Relaxed surfaces of RbMo6Ta3N36Si18 (P-6)

Miller indices refer to the conventional cell with roughly a = 8.7 Å, c = 12.6 Å. A slab's termination, or an adsorbate's site, needn't be the most stable one. Unless it was free, the lattice is the bulk crystal's, which may come from another functional.

A (0001) slab with O added as an adsorbate (12 Mo, 72 N, 1 O, 2 Rb, 36 Si and 6 Ta atoms), relaxed in RPBE with the first 73 atoms held:
129
Lattice="8.8282 0 0 0 15.2908 0 0 0 28.8839" pbc="T T F"
Rb 0 15.286 7.045
N 1.462 0.842 9.652
N 4.413 0.848 9.659
N 7.367 0.843 9.652
N -0.001 3.387 9.658
N 2.941 3.394 9.654
N 5.888 3.392 9.654
N 1.471 5.942 9.652
N 4.413 5.943 9.65
N 7.358 5.943 9.652
N -0.001 8.495 9.656
N 2.942 8.498 9.654
N 5.887 8.497 9.654
N 1.471 11.049 9.66
N 4.413 11.05 9.661
N 7.358 11.05 9.661
N 0 13.605 9.655
N 2.938 13.599 9.666
N 5.891 13.598 9.667
Si 0 1.71 10.235
Si 2.948 1.705 10.199
Si 5.88 1.704 10.199
Si 1.473 4.25 10.188
Si 4.415 4.249 10.182
Si 7.355 4.251 10.188
Si 0.001 6.795 10.178
Si 2.942 6.797 10.174
Si 5.885 6.795 10.174
Si 1.47 9.342 10.183
Si 4.415 9.344 10.179
Si 7.357 9.343 10.183
Si 0.001 11.885 10.201
Si 2.943 11.89 10.198
Si 5.884 11.89 10.198
Si 1.48 14.436 10.239
Si 4.415 14.443 10.207
Si 7.348 14.437 10.239
N 2.938 1.703 11.938
N 5.881 1.688 11.938
N 1.46 4.236 11.931
N 4.424 4.237 11.927
N 7.359 4.252 11.932
N 0.009 6.79 11.926
N 2.941 6.805 11.921
N 5.879 6.789 11.92
N 1.46 9.343 11.93
N 4.423 9.344 11.925
N 7.359 9.36 11.931
N 0.009 11.896 11.942
N 2.941 11.909 11.941
N 5.878 11.894 11.941
N 4.423 14.437 11.947
N 0.01 1.686 11.957
N 1.458 14.438 11.961
N 7.361 14.454 11.961
Mo 0 0 13.217
Ta 2.944 0.001 13.208
Mo 5.884 0.001 13.206
Mo 1.473 2.55 13.199
Mo 4.414 2.548 13.192
Ta 7.355 2.549 13.2
Mo 0 5.097 13.185
Ta 2.943 5.095 13.178
Mo 5.886 5.095 13.178
Mo 1.47 7.646 13.178
Mo 4.414 7.645 13.167
Ta 7.358 7.646 13.176
Mo 0 10.194 13.192
Ta 2.941 10.195 13.184
Mo 5.887 10.195 13.185
Mo 1.472 12.741 13.205
Mo 4.414 12.742 13.199
Ta 7.357 12.741 13.206
N 1.424 9.315 14.274
N 2.944 1.715 14.449
N 5.875 1.697 14.448
N 4.423 4.246 14.433
N 1.463 4.251 14.44
N 7.355 4.266 14.435
N 0.006 6.792 14.437
N 2.958 6.817 14.429
N 5.876 6.794 14.423
N 4.425 9.326 14.424
N 7.352 9.351 14.44
N 0.011 1.697 14.455
N 0.023 11.889 14.459
N 2.935 11.904 14.454
N 5.875 11.879 14.452
N 1.462 14.435 14.459
N 4.426 14.434 14.452
N 7.353 14.451 14.458
Si 0.003 1.703 16.21
Si 2.944 1.703 16.205
Si 5.886 1.701 16.204
Si 1.474 4.261 16.196
Si 4.418 4.256 16.188
Si 7.362 4.262 16.191
Si 0.02 6.837 16.201
Si 2.938 6.833 16.186
Si 5.892 6.803 16.176
Si 4.393 9.337 16.175
Si 7.394 9.344 16.203
Si 0.025 11.864 16.226
Si 2.919 11.863 16.221
Si 5.887 11.883 16.207
Si 1.471 14.435 16.216
Si 4.413 14.434 16.208
Si 7.36 14.436 16.213
N 4.415 0.849 16.716
N 1.475 0.851 16.721
N 7.358 0.852 16.72
N 0.002 3.408 16.711
N 2.946 3.408 16.71
N 5.89 3.406 16.707
N 1.482 5.961 16.705
N 4.417 5.956 16.701
N 7.364 5.96 16.694
N 5.888 8.501 16.698
N 4.411 11.028 16.719
N 7.36 11.04 16.72
N -0.001 13.585 16.718
N 2.945 13.584 16.715
N 5.886 13.584 16.721
N -0.001 8.499 16.765
N 2.978 8.486 16.774
N 1.473 11.05 16.787
Si 1.473 9.345 17.448
O 1.569 9.29 19.02
Rb 3.898 8.53 19.855

A (0001) slab (12 Mo, 72 N, 2 Rb, 36 Si and 6 Ta atoms), relaxed in RPBE with the first 73 atoms held:
128
Lattice="8.8282 0 0 0 15.2908 0 0 0 28.8839" pbc="T T F"
Rb 0 15.286 7.045
N 1.462 0.842 9.652
N 4.413 0.848 9.659
N 7.367 0.843 9.652
N -0.001 3.387 9.658
N 2.941 3.394 9.654
N 5.888 3.392 9.654
N 1.471 5.942 9.652
N 4.413 5.943 9.65
N 7.358 5.943 9.652
N -0.001 8.495 9.656
N 2.942 8.498 9.654
N 5.887 8.497 9.654
N 1.471 11.049 9.66
N 4.413 11.05 9.661
N 7.358 11.05 9.661
N 0 13.605 9.655
N 2.938 13.599 9.666
N 5.891 13.598 9.667
Si 0 1.71 10.235
Si 2.948 1.705 10.199
Si 5.88 1.704 10.199
Si 1.473 4.25 10.188
Si 4.415 4.249 10.182
Si 7.355 4.251 10.188
Si 0.001 6.795 10.178
Si 2.942 6.797 10.174
Si 5.885 6.795 10.174
Si 1.47 9.342 10.183
Si 4.415 9.344 10.179
Si 7.357 9.343 10.183
Si 0.001 11.885 10.201
Si 2.943 11.89 10.198
Si 5.884 11.89 10.198
Si 1.48 14.436 10.239
Si 4.415 14.443 10.207
Si 7.348 14.437 10.239
N 2.938 1.703 11.938
N 5.881 1.688 11.938
N 1.46 4.236 11.931
N 4.424 4.237 11.927
N 7.359 4.252 11.932
N 0.009 6.79 11.926
N 2.941 6.805 11.921
N 5.879 6.789 11.92
N 1.46 9.343 11.93
N 4.423 9.344 11.925
N 7.359 9.36 11.931
N 0.009 11.896 11.942
N 2.941 11.909 11.941
N 5.878 11.894 11.941
N 4.423 14.437 11.947
N 0.01 1.686 11.957
N 1.458 14.438 11.961
N 7.361 14.454 11.961
Mo 0 0 13.217
Ta 2.944 0.001 13.208
Mo 5.884 0.001 13.206
Mo 1.473 2.55 13.199
Mo 4.414 2.548 13.192
Ta 7.355 2.549 13.2
Mo 0 5.097 13.185
Ta 2.943 5.095 13.178
Mo 5.886 5.095 13.178
Mo 1.47 7.646 13.178
Mo 4.414 7.645 13.167
Ta 7.358 7.646 13.176
Mo 0 10.194 13.192
Ta 2.941 10.195 13.184
Mo 5.887 10.195 13.185
Mo 1.472 12.741 13.205
Mo 4.414 12.742 13.199
Ta 7.357 12.741 13.206
N 1.464 4.248 14.442
N 4.423 4.251 14.442
N 7.355 4.264 14.443
N 0.009 6.792 14.437
N 2.947 6.809 14.422
N 5.872 6.792 14.422
N 1.467 9.333 14.445
N 4.423 9.332 14.426
N 7.353 9.348 14.445
N 0.009 1.699 14.458
N 2.944 1.714 14.453
N 5.874 1.698 14.453
N 0.01 11.882 14.456
N 2.944 11.897 14.452
N 5.874 11.882 14.452
N 1.464 14.435 14.463
N 4.424 14.435 14.457
N 7.355 14.45 14.463
Si 2.934 6.792 16.145
Si 5.893 6.792 16.144
Si 4.414 9.355 16.149
Si 0.001 1.698 16.205
Si 2.943 1.698 16.2
Si 5.884 1.696 16.2
Si 1.47 4.245 16.185
Si 4.415 4.24 16.183
Si 7.357 4.245 16.186
Si 0 6.798 16.177
Si 1.466 9.349 16.185
Si 7.362 9.351 16.184
Si 0 11.894 16.202
Si 2.941 11.896 16.196
Si 5.887 11.894 16.196
Si 1.471 14.44 16.209
Si 4.415 14.44 16.205
Si 7.357 14.441 16.21
N 4.413 0.85 16.727
N 1.473 0.851 16.73
N 7.356 0.852 16.73
N -0.001 3.404 16.722
N 2.944 3.405 16.723
N 5.885 3.403 16.723
N 1.477 5.952 16.716
N 4.414 5.96 16.729
N 7.352 5.954 16.717
N 2.953 8.489 16.733
N 5.876 8.488 16.731
N 8.827 8.493 16.727
N 1.474 11.038 16.732
N 4.413 11.032 16.725
N 7.355 11.039 16.73
N 2.944 13.588 16.731
N 5.885 13.587 16.732
N 8.827 13.589 16.733
Rb 4.425 7.652 19.336
